Relaxed structures: Zr2NiSbP

Biaxial strain was applied to Zr2NiSbP in the (0001) plane. Positive strain is tensile. Indices refer to the conventional cell of the ordered crystal (P63/mmc). The atoms and the rest of the lattice relaxed, so that the only stress is the imposed one.

Zr2NiSbP (P63/mmc), +1.2% biaxial strain in the (0001) plane, relaxed in r2SCAN (VASP):
{"group": "P6_3/mmc", "cell": {"a": 3.887, "c": 14.192}, "sites": [["Ni", "2b", 0, 0, 0.25], ["P", "2c", "1/3", "2/3", 0.25], ["Sb", "2a", 0, 0, 0], ["Zr", "4f", "1/3", "2/3", 0.63]]}

Zr2NiSbP (P63/mmc), +1.2% biaxial strain in the (0001) plane, relaxed in PBEsol (VASP):
{"group": "P6_3/mmc", "cell": {"a": 3.866, "c": 13.995}, "sites": [["Ni", "2b", 0, 0, 0.25], ["P", "2c", "1/3", "2/3", 0.25], ["Sb", "2a", 0, 0, 0], ["Zr", "4f", "1/3", "2/3", 0.6297]]}

Zr2NiSbP (P63/mmc), +2.4% biaxial strain in the (0001) plane, relaxed in r2SCAN (VASP):
{"group": "P6_3/mmc", "cell": {"a": 3.933, "c": 13.974}, "sites": [["Ni", "2b", 0, 0, 0.25], ["P", "2c", "1/3", "2/3", 0.25], ["Sb", "2a", 0, 0, 0], ["Zr", "4f", "1/3", "2/3", 0.6299]]}

Zr2NiSbP (P63/mmc), +2.4% biaxial strain in the (0001) plane, relaxed in PBEsol (VASP):
{"group": "P6_3/mmc", "cell": {"a": 3.911, "c": 13.778}, "sites": [["Ni", "2b", 0, 0, 0.25], ["P", "2c", "1/3", "2/3", 0.25], ["Sb", "2a", 0, 0, 0], ["Zr", "4f", "1/3", "2/3", 0.6294]]}

Zr2NiSbP (P63/mmc), +3.6% biaxial strain in the (0001) plane, relaxed in r2SCAN (VASP):
{"group": "P6_3/mmc", "cell": {"a": 3.979, "c": 13.774}, "sites": [["Ni", "2b", 0, 0, 0.25], ["P", "2c", "1/3", "2/3", 0.25], ["Sb", "2a", 0, 0, 0], ["Zr", "4f", "1/3", "2/3", 0.6297]]}

Zr2NiSbP (P63/mmc), +3.6% biaxial strain in the (0001) plane, relaxed in PBEsol (VASP):
{"group": "P6_3/mmc", "cell": {"a": 3.957, "c": 13.563}, "sites": [["Ni", "2b", 0, 0, 0.25], ["P", "2c", "1/3", "2/3", 0.25], ["Sb", "2a", 0, 0, 0], ["Zr", "4f", "1/3", "2/3", 0.629]]}

Zr2NiSbP (P63/mmc), +3.6% biaxial strain in the (0001) plane, other dimensions held, relaxed in r2SCAN (VASP):
{"group": "P6_3/mmc", "cell": {"a": 3.979, "c": 14.43}, "sites": [["Ni", "2b", 0, 0, 0.25], ["P", "2c", "1/3", "2/3", 0.25], ["Sb", "2a", 0, 0, 0], ["Zr", "4f", "1/3", "2/3", 0.6313]]}

Zr2NiSbP (P63/mmc), +3.6% biaxial strain in the (0001) plane, other dimensions held, relaxed in PBEsol (VASP):
{"group": "P6_3/mmc", "cell": {"a": 3.957, "c": 14.236}, "sites": [["Ni", "2b", 0, 0, 0.25], ["P", "2c", "1/3", "2/3", 0.25], ["Sb", "2a", 0, 0, 0], ["Zr", "4f", "1/3", "2/3", 0.631]]}
